Relaxed structures from a DFT study of OH on S's site in free-standing monolayer GaS

They can include metastable forms and reference structures, such as a clean host or a free molecule. Learned potentials proposed many of the starting structures, and made any amorphous part.

A slab (Ga72HOS71, charge -1), relaxed in r2SCAN+rVV10:
145
Lattice="21.4627 0 0 -10.7314 18.5873 0 0 0 21" pbc="T T F"
S 17.791 2.025 7.843
S -1.797 5.241 7.82
S 14.249 2.053 7.931
S 16.077 5.177 7.939
S -0.049 2.12 7.965
S 7.139 2.056 7.987
S 10.7 2.058 7.958
S 5.363 5.167 8.01
S 8.93 5.175 7.988
S 12.497 5.178 7.957
S 3.585 8.247 8.028
S -3.59 8.277 7.975
S 0.013 8.251 7.995
S 7.156 8.28 8.017
S 10.721 8.29 7.998
S 14.293 8.289 7.976
S -1.785 11.348 7.994
S 1.798 11.342 8.011
S -5.374 11.371 8.003
S 5.38 11.369 8.034
S 8.948 11.394 8.035
S 12.509 11.396 8.025
S -3.582 14.447 8.012
S 0 14.436 7.999
S 3.581 14.442 8.007
S -7.166 14.483 8.049
S -5.372 17.547 8.024
S -1.798 17.538 7.99
S 1.77 17.533 7.976
S 5.346 17.54 7.986
S 3.552 2.055 8.089
S 1.801 5.119 8.058
S 7.179 14.49 8.054
S 10.739 14.507 8.066
S -8.959 17.593 8.109
S 8.96 17.611 8.059
Ga 19.52 3.186 8.937
Ga 14.289 -0.001 9.036
Ga 8.927 3.097 9.047
Ga 12.49 3.101 9.021
Ga 16.065 3.083 8.976
Ga -3.559 6.179 9.002
Ga -0.034 6.16 9.036
Ga 14.298 6.207 9.024
Ga -0.01 18.582 9.045
Ga 17.857 0.033 9.063
Ga 1.701 3.045 9.138
Ga 5.367 3.099 9.084
Ga 3.575 6.178 9.109
Ga 7.149 6.205 9.078
Ga 10.724 6.212 9.051
Ga -1.789 9.276 9.057
Ga 1.788 9.275 9.087
Ga 5.366 9.299 9.099
Ga 8.943 9.322 9.09
Ga 12.515 9.32 9.072
Ga 16.092 9.298 9.061
Ga -7.151 12.411 9.098
Ga -3.574 12.379 9.077
Ga 0.001 12.372 9.076
Ga 3.576 12.386 9.092
Ga 7.162 12.424 9.115
Ga 10.732 12.441 9.119
Ga -5.362 15.49 9.111
Ga -1.788 15.476 9.073
Ga 1.787 15.477 9.067
Ga 5.359 15.499 9.089
Ga 8.96 15.565 9.138
Ga -3.582 18.579 9.075
Ga 0.002 0.103 9.207
Ga -8.938 15.527 9.181
Ga -7.14 18.572 9.17
Ga 19.571 2.892 11.342
Ga 16.021 3.094 11.412
Ga 17.94 6.092 11.445
Ga 14.276 0.003 11.475
Ga 17.805 0.025 11.519
Ga 20.969 0.825 11.501
Ga 5.45 3.1 11.511
Ga 8.957 3.098 11.483
Ga 12.488 3.103 11.456
Ga -0.025 6.085 11.478
Ga 3.579 6.154 11.545
Ga 7.162 6.21 11.515
Ga 10.733 6.213 11.488
Ga 14.304 6.207 11.458
Ga -1.782 9.239 11.494
Ga 1.78 9.246 11.522
Ga 5.366 9.296 11.537
Ga 8.947 9.325 11.527
Ga 12.521 9.317 11.509
Ga 16.116 9.257 11.497
Ga -7.13 12.389 11.533
Ga -3.56 12.355 11.515
Ga 0.004 12.356 11.513
Ga 3.572 12.375 11.529
Ga -1.774 15.465 11.51
Ga 1.79 15.472 11.505
Ga 5.357 15.495 11.525
Ga -3.55 18.568 11.512
Ga 0.001 18.581 11.482
Ga 1.871 2.979 11.6
Ga 7.169 12.442 11.551
Ga 10.736 12.454 11.556
Ga -5.339 15.469 11.552
Ga -8.907 15.57 11.62
Ga 8.996 15.637 11.575
Ga -7.134 18.504 11.605
S 14.245 2.072 12.531
S 17.727 2.096 12.539
S -1.772 4.976 12.504
S 12.519 5.167 12.539
S 16.083 5.153 12.497
S -3.562 8.18 12.539
S 3.732 2.048 12.609
S 7.215 2.054 12.587
S 10.73 2.063 12.555
S 1.777 5.094 12.593
S 5.398 5.161 12.606
S 8.957 5.166 12.564
S -0.008 8.174 12.558
S 3.578 8.236 12.604
S 7.166 8.272 12.598
S 10.735 8.271 12.579
S 14.306 8.255 12.563
S -5.342 11.314 12.586
S -1.775 11.305 12.58
S 1.785 11.32 12.593
S 5.373 11.369 12.605
S 8.95 11.384 12.615
S 12.525 11.372 12.599
S -7.11 14.421 12.626
S -3.539 14.415 12.594
S 0.011 14.426 12.581
S 3.569 14.442 12.594
S 7.174 14.524 12.601
S 10.736 14.508 12.645
S -5.274 17.523 12.63
S -1.756 17.535 12.574
S 1.775 17.544 12.562
S 5.3 17.555 12.585
S 8.929 17.737 12.602
O 0.753 1.802 12.654
S -8.854 17.543 12.693
H 1.313 1.206 13.18

A slab (Ga72HOS71, charge -1), relaxed in HSE06:
145
Lattice="21.5908 0 0 -10.7954 18.6982 0 0 0 21" pbc="T T F"
S 0.005 2.081 8.101
S -1.799 5.263 8.128
S -8.934 17.623 8.123
S 3.61 2.071 8.206
S 17.99 2.073 8.247
S 1.8 5.207 8.207
S 0.007 8.333 8.237
S -5.374 17.654 8.234
S 8.992 17.658 8.246
S 7.202 2.08 8.255
S 10.801 2.08 8.273
S 14.401 2.076 8.282
S 5.4 5.196 8.25
S 9 5.196 8.271
S 12.599 5.193 8.276
S 16.198 5.194 8.268
S -3.601 8.318 8.264
S 3.603 8.314 8.257
S 7.2 8.313 8.271
S 10.798 8.312 8.278
S 14.396 8.312 8.271
S -5.396 11.427 8.268
S -1.796 11.435 8.256
S 1.806 11.436 8.26
S 5.402 11.43 8.274
S 8.998 11.431 8.276
S 12.597 11.427 8.271
S -7.191 14.536 8.263
S -3.589 14.541 8.255
S 0.007 14.547 8.266
S 3.606 14.548 8.276
S 7.199 14.549 8.282
S 10.798 14.546 8.267
S -1.787 17.66 8.258
S 1.807 17.663 8.275
S 5.4 17.66 8.251
Ga 0.075 0 9.205
Ga 1.766 3.097 9.233
Ga -1.761 3.177 9.208
Ga 10.802 -0.001 9.334
Ga 5.38 3.107 9.304
Ga 8.995 3.113 9.331
Ga 12.606 3.112 9.342
Ga 16.22 3.111 9.337
Ga -3.564 6.221 9.313
Ga -0.014 6.232 9.279
Ga 3.582 6.222 9.305
Ga 7.191 6.229 9.328
Ga 10.8 6.231 9.339
Ga 14.408 6.23 9.335
Ga -5.391 9.35 9.336
Ga 5.394 9.349 9.333
Ga -1.792 9.352 9.318
Ga 1.799 9.353 9.318
Ga 8.997 9.354 9.339
Ga 12.601 9.352 9.339
Ga -7.193 12.47 9.336
Ga -3.593 12.468 9.327
Ga 0.004 12.467 9.327
Ga 3.601 12.471 9.336
Ga 7.199 12.477 9.343
Ga 10.801 12.478 9.335
Ga -8.989 15.617 9.312
Ga -5.392 15.586 9.315
Ga -1.796 15.583 9.326
Ga 1.806 15.585 9.337
Ga 5.403 15.607 9.342
Ga 9.005 15.607 9.337
Ga -7.205 18.685 9.277
Ga -3.595 18.695 9.315
Ga 3.624 18.69 9.342
Ga 18.017 0.013 9.358
H 19.873 1.083 10.92
Ga 21.416 0.281 11.605
Ga 19.947 2.837 11.611
Ga 1.648 3.03 11.699
Ga -0.041 6.185 11.75
Ga -7.262 18.685 11.748
Ga 7.177 -0.002 11.775
Ga 10.793 -0.002 11.794
Ga 18.035 0.023 11.806
Ga 5.335 3.102 11.765
Ga 8.979 3.111 11.792
Ga 12.609 3.11 11.802
Ga 16.249 3.109 11.8
Ga -3.514 6.151 11.784
Ga 3.556 6.186 11.767
Ga 7.181 6.223 11.789
Ga 10.799 6.229 11.8
Ga 14.417 6.228 11.795
Ga -5.38 9.335 11.796
Ga -1.793 9.334 11.778
Ga 1.789 9.333 11.777
Ga 5.385 9.336 11.794
Ga 8.995 9.354 11.801
Ga 12.604 9.354 11.8
Ga -7.2 12.488 11.795
Ga -3.598 12.466 11.789
Ga -0.001 12.46 11.789
Ga 3.596 12.464 11.796
Ga 7.199 12.481 11.803
Ga 10.803 12.488 11.795
Ga -5.407 15.595 11.776
Ga -1.805 15.583 11.788
Ga 1.802 15.583 11.798
Ga 5.403 15.61 11.808
Ga 9.018 15.633 11.8
Ga -9.025 15.698 11.783
Ga 3.625 18.688 11.807
O 0.069 2.12 12.237
S 3.508 2.072 12.789
S 7.158 2.078 12.835
S -1.744 5.077 12.813
S 1.75 5.118 12.791
S 5.373 5.179 12.837
S 16.219 5.195 12.846
S -3.576 8.271 12.829
S 0 8.28 12.825
S 3.58 8.275 12.837
S -1.8 11.418 12.849
S -3.607 14.547 12.848
S -7.22 14.582 12.828
S 10.811 14.565 12.845
S -5.424 17.674 12.823
S -1.813 17.663 12.849
S -9.072 17.767 12.811
S 10.788 2.079 12.857
S 14.416 2.079 12.856
S 18.057 2.1 12.856
S 8.988 5.191 12.856
S 12.604 5.194 12.861
S 7.191 8.303 12.857
S 10.798 8.311 12.861
S 14.402 8.309 12.862
S -5.396 11.428 12.852
S 1.796 11.414 12.851
S 5.395 11.419 12.858
S 9.002 11.435 12.861
S 12.598 11.434 12.861
S -0.005 14.54 12.854
S 3.599 14.539 12.86
S 7.209 14.561 12.856
S 1.795 17.662 12.859
S 5.393 17.657 12.899
S 9.047 17.702 12.856

A slab (Ga72HOS71, charge -1), relaxed in HSE06:
145
Lattice="21.5908 0 0 -10.7954 18.6982 0 0 0 21" pbc="T T F"
S 0.005 2.077 8.043
S -1.8 5.246 8.113
S -8.949 17.629 8.126
S 3.616 2.065 8.178
S 7.205 2.077 8.25
S 17.961 2.111 8.166
S 1.8 5.21 8.17
S 5.403 5.194 8.233
S 16.184 5.205 8.243
S -3.604 8.32 8.24
S 0.007 8.338 8.206
S 3.605 8.316 8.242
S -1.796 11.44 8.241
S -3.587 14.542 8.248
S 9.012 17.612 8.17
S -5.37 17.65 8.22
S 5.436 17.681 8.245
S 10.799 2.078 8.275
S 14.39 2.07 8.279
S 8.999 5.193 8.269
S 12.594 5.19 8.275
S 7.2 8.313 8.269
S 10.794 8.31 8.278
S 14.388 8.314 8.261
S -5.398 11.428 8.256
S 1.809 11.443 8.25
S 5.402 11.431 8.274
S 8.994 11.429 8.28
S 12.594 11.423 8.267
S -7.191 14.534 8.253
S 0.009 14.549 8.263
S 7.191 14.544 8.285
S 10.803 14.53 8.255
S 3.611 14.552 8.284
S -1.783 17.659 8.257
S 1.812 17.665 8.284
Ga -0.007 0.028 9.182
Ga -1.776 3.096 9.175
Ga 1.762 3.093 9.17
Ga -0.025 6.231 9.231
Ga -7.21 18.675 9.246
Ga 5.379 3.105 9.285
Ga 8.996 3.11 9.331
Ga 12.607 3.105 9.342
Ga 16.212 3.113 9.301
Ga -3.564 6.214 9.27
Ga 3.58 6.221 9.278
Ga 7.19 6.228 9.321
Ga 10.799 6.228 9.338
Ga 14.403 6.233 9.324
Ga -5.394 9.349 9.318
Ga -1.794 9.353 9.288
Ga 1.797 9.357 9.296
Ga 5.393 9.352 9.327
Ga 8.995 9.354 9.341
Ga 12.598 9.351 9.336
Ga -7.195 12.469 9.325
Ga -3.594 12.468 9.314
Ga 0.005 12.47 9.316
Ga 3.603 12.482 9.333
Ga 7.194 12.481 9.346
Ga 10.8 12.473 9.334
Ga -8.994 15.62 9.286
Ga -5.392 15.584 9.302
Ga -1.792 15.583 9.322
Ga 1.812 15.589 9.335
Ga 9.004 15.599 9.309
Ga 5.409 15.67 9.321
Ga -3.593 18.691 9.307
Ga 0.016 18.693 9.336
Ga 3.681 18.663 9.319
Ga 18.298 0.175 9.438
H 19.734 1.003 10.193
Ga -0.029 0.195 11.612
Ga -1.644 2.994 11.605
Ga 1.615 3.009 11.627
Ga 5.324 3.102 11.745
Ga -3.54 6.169 11.741
Ga -0.029 6.205 11.699
Ga 3.55 6.176 11.739
Ga -1.794 9.336 11.749
Ga -7.235 18.686 11.714
Ga 8.977 3.109 11.792
Ga 12.615 3.108 11.801
Ga 16.262 3.105 11.763
Ga 7.177 6.221 11.782
Ga 10.797 6.226 11.799
Ga 14.413 6.224 11.784
Ga -5.386 9.336 11.777
Ga 1.789 9.335 11.755
Ga 5.382 9.336 11.788
Ga 8.992 9.353 11.801
Ga 12.6 9.352 11.797
Ga -7.202 12.481 11.785
Ga -3.599 12.464 11.775
Ga -0.001 12.46 11.779
Ga 3.595 12.463 11.792
Ga 7.2 12.487 11.805
Ga 10.798 12.486 11.794
Ga -5.405 15.592 11.763
Ga -1.803 15.583 11.784
Ga 1.801 15.582 11.797
Ga 5.394 15.61 11.792
Ga 9.021 15.648 11.771
Ga -9.022 15.665 11.756
Ga -3.615 18.695 11.766
Ga -0.004 18.696 11.795
Ga 3.621 18.681 11.79
Ga 7.13 18.659 11.816
O -0.005 2.076 12.13
S 1.73 5.09 12.742
S 3.472 2.072 12.752
S 7.143 2.078 12.824
S 14.439 2.079 12.841
S 18.11 2.089 12.782
S -1.744 5.107 12.789
S 5.36 5.174 12.821
S 16.226 5.189 12.825
S -3.576 8.271 12.806
S -0.002 8.278 12.8
S 3.57 8.263 12.817
S -5.396 11.425 12.84
S -1.802 11.412 12.833
S 1.792 11.406 12.842
S -3.61 14.544 12.839
S -7.219 14.579 12.819
S 7.219 14.581 12.846
S 10.806 14.573 12.837
S -5.426 17.673 12.814
S -1.818 17.662 12.849
S -9.046 17.752 12.803
S 9.063 17.757 12.789
S 10.789 2.08 12.859
S 8.981 5.19 12.854
S 12.606 5.194 12.859
S 7.185 8.299 12.853
S 10.796 8.309 12.861
S 14.405 8.307 12.852
S 5.394 11.418 12.858
S 9 11.434 12.865
S 12.597 11.435 12.858
S -0.008 14.536 12.852
S 3.598 14.533 12.86
S 1.792 17.663 12.861
S 5.354 17.635 12.957

A slab (Ga72HOS71, charge -2, net moment 1 μB), relaxed in r2SCAN+rVV10:
145
Lattice="21.4627 0 0 -10.7314 18.5873 0 0 0 21" pbc="T T F"
S 0.006 2.068 8.123
S -1.787 5.231 8.114
S -8.88 17.519 8.111
S 3.588 2.051 8.19
S 17.887 2.056 8.228
S 1.783 5.178 8.191
S 5.369 5.164 8.236
S 0.007 8.28 8.231
S -1.786 11.366 8.25
S -3.568 14.452 8.249
S -5.343 17.548 8.229
S 5.368 17.554 8.233
S 8.937 17.557 8.228
S 7.159 2.067 8.255
S 10.737 2.064 8.262
S 14.315 2.063 8.282
S 8.946 5.165 8.259
S 12.526 5.16 8.264
S 16.101 5.161 8.255
S -3.582 8.266 8.264
S 3.582 8.262 8.256
S 7.159 8.26 8.259
S 10.735 8.261 8.27
S 14.312 8.258 8.258
S -5.361 11.359 8.257
S 1.797 11.367 8.253
S 5.369 11.361 8.262
S 8.945 11.363 8.264
S 12.521 11.36 8.258
S -7.15 14.447 8.263
S 0.007 14.459 8.267
S 3.586 14.458 8.269
S 7.157 14.461 8.281
S 10.733 14.458 8.253
S -1.775 17.555 8.252
S 1.796 17.559 8.269
Ga 1.773 3.087 9.247
Ga -1.761 3.163 9.224
Ga -10.657 18.575 9.221
Ga 10.739 -0.002 9.336
Ga 5.335 3.092 9.307
Ga 8.947 3.098 9.335
Ga 12.526 3.096 9.345
Ga 16.137 3.091 9.338
Ga -3.539 6.172 9.314
Ga -0.017 6.19 9.278
Ga 3.558 6.17 9.308
Ga 7.147 6.19 9.325
Ga 10.739 6.188 9.34
Ga 14.323 6.192 9.332
Ga -5.366 9.299 9.341
Ga -1.778 9.296 9.323
Ga 1.786 9.297 9.323
Ga 5.37 9.294 9.336
Ga 8.942 9.301 9.34
Ga 12.534 9.3 9.34
Ga -7.149 12.385 9.34
Ga -3.573 12.392 9.329
Ga 0.006 12.386 9.333
Ga 3.581 12.396 9.336
Ga 7.157 12.395 9.345
Ga 10.737 12.403 9.332
Ga -8.943 15.531 9.313
Ga -5.357 15.494 9.321
Ga -1.789 15.494 9.332
Ga 1.803 15.496 9.342
Ga 5.371 15.522 9.346
Ga 8.959 15.524 9.337
Ga -7.165 18.572 9.276
Ga -3.573 18.58 9.321
Ga 3.609 18.572 9.346
Ga 17.911 0.013 9.351
H 19.754 1.076 10.896
Ga 21.301 0.271 11.602
Ga -1.634 2.827 11.606
Ga 1.641 3.012 11.682
Ga 5.293 3.087 11.74
Ga -0.042 6.142 11.727
Ga 3.533 6.136 11.741
Ga -7.222 18.575 11.725
Ga 10.73 -0.001 11.773
Ga 17.937 0.027 11.775
Ga 8.929 3.094 11.768
Ga 12.531 3.093 11.779
Ga 16.164 3.086 11.773
Ga -3.489 6.106 11.758
Ga 7.138 6.185 11.764
Ga 10.739 6.189 11.774
Ga 14.332 6.19 11.77
Ga -5.351 9.284 11.773
Ga -1.781 9.276 11.756
Ga 1.779 9.276 11.756
Ga 5.358 9.281 11.769
Ga 8.943 9.301 11.774
Ga 12.535 9.301 11.772
Ga -7.154 12.407 11.772
Ga -3.577 12.39 11.768
Ga 0.003 12.381 11.769
Ga 3.577 12.388 11.774
Ga 7.158 12.401 11.779
Ga 10.74 12.413 11.769
Ga -5.376 15.503 11.754
Ga -1.795 15.494 11.768
Ga 1.797 15.492 11.775
Ga 5.374 15.526 11.785
Ga -8.976 15.61 11.757
Ga 8.967 15.55 11.772
Ga -3.596 18.585 11.754
Ga 3.614 18.574 11.785
O 0.069 2.105 12.251
S 3.489 2.059 12.78
S 7.115 2.067 12.819
S 10.724 2.067 12.845
S 14.331 2.067 12.839
S -1.735 5.046 12.807
S 1.741 5.088 12.781
S 5.342 5.148 12.822
S 8.935 5.162 12.84
S 12.531 5.163 12.846
S 16.123 5.161 12.828
S -3.557 8.217 12.814
S 0 8.226 12.81
S 3.561 8.224 12.82
S 7.152 8.252 12.84
S 10.735 8.261 12.847
S 14.317 8.256 12.846
S -1.789 11.348 12.836
S 1.788 11.343 12.84
S 5.366 11.349 12.845
S -5.364 11.359 12.842
S 8.95 11.366 12.846
S 12.521 11.366 12.846
S -7.181 14.494 12.812
S -3.586 14.46 12.835
S -0.004 14.453 12.84
S 3.582 14.452 12.844
S 7.168 14.473 12.838
S 10.744 14.478 12.828
S -5.395 17.57 12.808
S -1.801 17.56 12.839
S 1.788 17.558 12.844
S -9.017 17.658 12.805
S 17.948 2.085 12.851
S 5.37 17.555 12.889
S 8.992 17.595 12.851

A slab (Ga72HOS71, charge -2, net moment 1 μB), relaxed in r2SCAN+rVV10:
145
Lattice="21.4627 0 0 -10.7314 18.5873 0 0 0 21" pbc="T T F"
S 0.005 2.068 8.123
S -1.789 5.231 8.111
S -8.884 17.52 8.113
S 3.587 2.05 8.191
S 17.884 2.057 8.227
S 1.781 5.178 8.191
S 5.367 5.163 8.237
S 0.005 8.28 8.23
S -1.789 11.366 8.249
S -3.571 14.452 8.249
S -5.346 17.549 8.231
S 5.366 17.554 8.232
S 8.935 17.557 8.228
S 7.157 2.068 8.256
S 10.735 2.065 8.262
S 14.313 2.064 8.281
S 8.944 5.165 8.26
S 12.524 5.161 8.264
S 16.098 5.162 8.254
S -3.584 8.267 8.264
S 3.581 8.262 8.255
S 7.157 8.26 8.259
S 10.733 8.261 8.27
S 14.309 8.258 8.258
S -5.364 11.359 8.258
S 1.795 11.367 8.251
S 5.367 11.361 8.262
S 8.944 11.363 8.264
S 12.518 11.36 8.258
S -7.153 14.447 8.264
S 0.005 14.459 8.266
S 3.584 14.458 8.267
S 7.156 14.461 8.28
S 10.731 14.458 8.254
S -1.778 17.555 8.252
S 1.793 17.559 8.267
Ga 1.773 3.088 9.247
Ga -1.763 3.164 9.222
Ga -10.661 18.577 9.222
Ga 10.736 -0.001 9.335
Ga 5.333 3.092 9.308
Ga 8.945 3.099 9.336
Ga 12.523 3.096 9.345
Ga 16.135 3.092 9.337
Ga -3.541 6.172 9.314
Ga -0.02 6.19 9.277
Ga 3.556 6.17 9.308
Ga 7.145 6.19 9.325
Ga 10.737 6.188 9.341
Ga 14.321 6.192 9.332
Ga -5.369 9.298 9.341
Ga -1.781 9.296 9.322
Ga 1.784 9.297 9.322
Ga 5.368 9.294 9.335
Ga 8.94 9.302 9.341
Ga 12.532 9.3 9.341
Ga -7.152 12.385 9.341
Ga -3.575 12.392 9.329
Ga 0.003 12.386 9.332
Ga 3.579 12.396 9.335
Ga 7.155 12.395 9.345
Ga 10.735 12.403 9.332
Ga -8.946 15.532 9.314
Ga -5.359 15.494 9.322
Ga -1.792 15.494 9.332
Ga 1.8 15.496 9.341
Ga 5.368 15.522 9.345
Ga 8.956 15.525 9.337
Ga -7.168 18.573 9.278
Ga -3.576 18.581 9.323
Ga 3.607 18.572 9.345
Ga 17.907 0.013 9.351
H 19.753 1.077 10.89
Ga -0.157 0.272 11.604
Ga 19.83 2.824 11.603
Ga 1.643 3.012 11.683
Ga 5.292 3.087 11.741
Ga -0.044 6.142 11.727
Ga 3.531 6.136 11.741
Ga -7.221 18.575 11.728
Ga 10.728 -0.001 11.773
Ga 17.934 0.028 11.775
Ga 8.927 3.094 11.769
Ga 12.53 3.093 11.779
Ga 16.163 3.086 11.772
Ga -3.49 6.105 11.757
Ga 7.136 6.185 11.765
Ga 10.737 6.188 11.775
Ga 14.33 6.19 11.77
Ga -5.353 9.284 11.773
Ga -1.783 9.276 11.755
Ga 1.777 9.276 11.755
Ga 5.355 9.281 11.769
Ga 8.94 9.302 11.774
Ga 12.533 9.301 11.773
Ga -7.156 12.407 11.773
Ga -3.579 12.39 11.768
Ga 0.001 12.381 11.767
Ga 3.574 12.388 11.773
Ga 7.156 12.402 11.779
Ga 10.737 12.413 11.77
Ga -5.378 15.502 11.755
Ga -1.797 15.494 11.768
Ga 1.794 15.492 11.774
Ga 5.372 15.526 11.784
Ga -8.978 15.608 11.757
Ga 8.966 15.552 11.772
Ga -3.598 18.585 11.755
Ga 3.612 18.573 11.784
O 0.069 2.105 12.251
S 3.488 2.059 12.783
S 7.113 2.067 12.821
S 10.722 2.067 12.845
S 14.33 2.066 12.837
S 17.946 2.086 12.849
S -1.737 5.046 12.806
S 1.739 5.088 12.782
S 5.34 5.148 12.823
S 8.933 5.162 12.841
S 12.529 5.163 12.847
S 16.121 5.161 12.827
S -3.559 8.217 12.813
S -0.002 8.226 12.809
S 3.559 8.224 12.82
S 7.149 8.253 12.84
S 10.733 8.261 12.846
S 14.315 8.257 12.847
S -1.79 11.348 12.836
S 1.786 11.343 12.839
S 5.363 11.35 12.844
S -5.365 11.359 12.842
S 8.948 11.366 12.846
S 12.52 11.366 12.847
S -7.183 14.494 12.813
S -3.587 14.46 12.836
S -0.006 14.453 12.839
S 3.579 14.451 12.844
S 7.167 14.474 12.837
S 10.742 14.478 12.828
S -5.396 17.57 12.81
S -1.803 17.559 12.839
S 1.785 17.558 12.844
S 8.992 17.598 12.848
S -9.017 17.657 12.806
S 5.367 17.554 12.889

A slab (Ga72HOS71, charge -2, net moment 1 μB), relaxed in r2SCAN+rVV10:
145
Lattice="21.4627 0 0 -10.7314 18.5873 0 0 0 21" pbc="T T F"
S 0.013 2.07 8.075
S 17.855 2.097 8.127
S -1.784 5.211 8.107
S -8.895 17.531 8.107
S 8.958 17.511 8.126
S 3.593 2.043 8.157
S 7.157 2.066 8.247
S 1.779 5.185 8.158
S 5.368 5.162 8.218
S 16.089 5.177 8.225
S -3.584 8.266 8.245
S 0.004 8.283 8.21
S 3.581 8.259 8.244
S 14.305 8.261 8.247
S -5.364 11.358 8.243
S -1.789 11.366 8.234
S 1.796 11.368 8.237
S 5.366 11.357 8.249
S 12.52 11.353 8.247
S -7.151 14.445 8.245
S 10.741 14.44 8.222
S -3.569 14.45 8.235
S -5.341 17.544 8.21
S -1.775 17.554 8.239
S 5.409 17.578 8.208
S 10.732 2.064 8.252
S 14.305 2.06 8.262
S 8.941 5.161 8.253
S 12.52 5.159 8.256
S 7.154 8.257 8.252
S 10.73 8.258 8.263
S 8.942 11.358 8.253
S 0.005 14.458 8.252
S 3.59 14.462 8.255
S 7.15 14.454 8.261
S 1.801 17.56 8.258
Ga 21.449 0.015 9.201
Ga 1.778 3.089 9.2
Ga 19.681 3.071 9.201
Ga -0.027 6.187 9.242
Ga -7.172 18.565 9.243
Ga 5.324 3.089 9.289
Ga 8.944 3.091 9.328
Ga 12.527 3.087 9.332
Ga 16.133 3.094 9.288
Ga -3.536 6.159 9.278
Ga 3.551 6.162 9.288
Ga 7.141 6.186 9.315
Ga 10.733 6.185 9.332
Ga 14.319 6.192 9.317
Ga -5.366 9.294 9.323
Ga -1.781 9.295 9.301
Ga 1.783 9.298 9.304
Ga 5.362 9.295 9.325
Ga 8.936 9.298 9.331
Ga 12.527 9.296 9.33
Ga -7.152 12.388 9.323
Ga -3.575 12.39 9.314
Ga 0.004 12.387 9.315
Ga 3.582 12.405 9.318
Ga 7.15 12.4 9.329
Ga 10.735 12.4 9.316
Ga -8.952 15.54 9.277
Ga -5.36 15.493 9.302
Ga -1.789 15.493 9.316
Ga 1.805 15.496 9.319
Ga 8.96 15.52 9.286
Ga 5.378 15.58 9.3
Ga -3.575 18.577 9.307
Ga 0.015 18.582 9.321
Ga 3.664 18.55 9.302
Ga 18.186 0.171 9.41
H 19.601 0.991 10.159
Ga -0.018 0.188 11.611
Ga -1.633 2.988 11.612
Ga 1.606 2.991 11.629
Ga 5.274 3.083 11.721
Ga 16.18 3.081 11.723
Ga -3.514 6.123 11.719
Ga 3.52 6.124 11.72
Ga -0.028 6.162 11.691
Ga -1.785 9.277 11.735
Ga 1.78 9.277 11.737
Ga -5.378 15.499 11.736
Ga 5.365 15.52 11.746
Ga -8.974 15.578 11.718
Ga 8.972 15.567 11.721
Ga -7.196 18.577 11.691
Ga -3.595 18.585 11.74
Ga 3.605 18.568 11.747
Ga 8.925 3.086 11.763
Ga 12.537 3.085 11.766
Ga 7.129 6.179 11.754
Ga 10.732 6.185 11.766
Ga 14.329 6.183 11.755
Ga -5.355 9.284 11.757
Ga 5.348 9.282 11.76
Ga 8.935 9.297 11.765
Ga 12.526 9.296 11.764
Ga -7.156 12.403 11.757
Ga -3.579 12.388 11.753
Ga 0 12.381 11.752
Ga 3.575 12.386 11.754
Ga 7.153 12.41 11.763
Ga 10.732 12.414 11.753
Ga -1.796 15.492 11.753
Ga 1.793 15.489 11.754
Ga 7.088 18.548 11.774
Ga -0.005 18.585 11.757
O -0.011 2.058 12.161
S 3.459 2.056 12.749
S 1.723 5.063 12.747
S 7.104 2.065 12.805
S 10.726 2.064 12.835
S 14.351 2.063 12.806
S 17.992 2.068 12.766
S -1.742 5.083 12.793
S 5.328 5.141 12.808
S 16.127 5.15 12.803
S 8.928 5.158 12.831
S 12.529 5.158 12.834
S -3.562 8.221 12.797
S -0.002 8.228 12.793
S 3.553 8.217 12.805
S 7.143 8.249 12.829
S 10.729 8.258 12.838
S 14.315 8.253 12.832
S -1.791 11.345 12.82
S 1.785 11.342 12.823
S -5.366 11.357 12.828
S 5.364 11.352 12.832
S 8.945 11.367 12.831
S 12.518 11.366 12.832
S 3.579 14.448 12.824
S -7.18 14.487 12.797
S -3.589 14.458 12.82
S -0.006 14.451 12.824
S 7.175 14.491 12.803
S 10.736 14.486 12.803
S -8.987 17.633 12.792
S -5.394 17.566 12.795
S -1.804 17.557 12.826
S 1.783 17.557 12.824
S 9 17.642 12.764
S 5.321 17.527 12.925
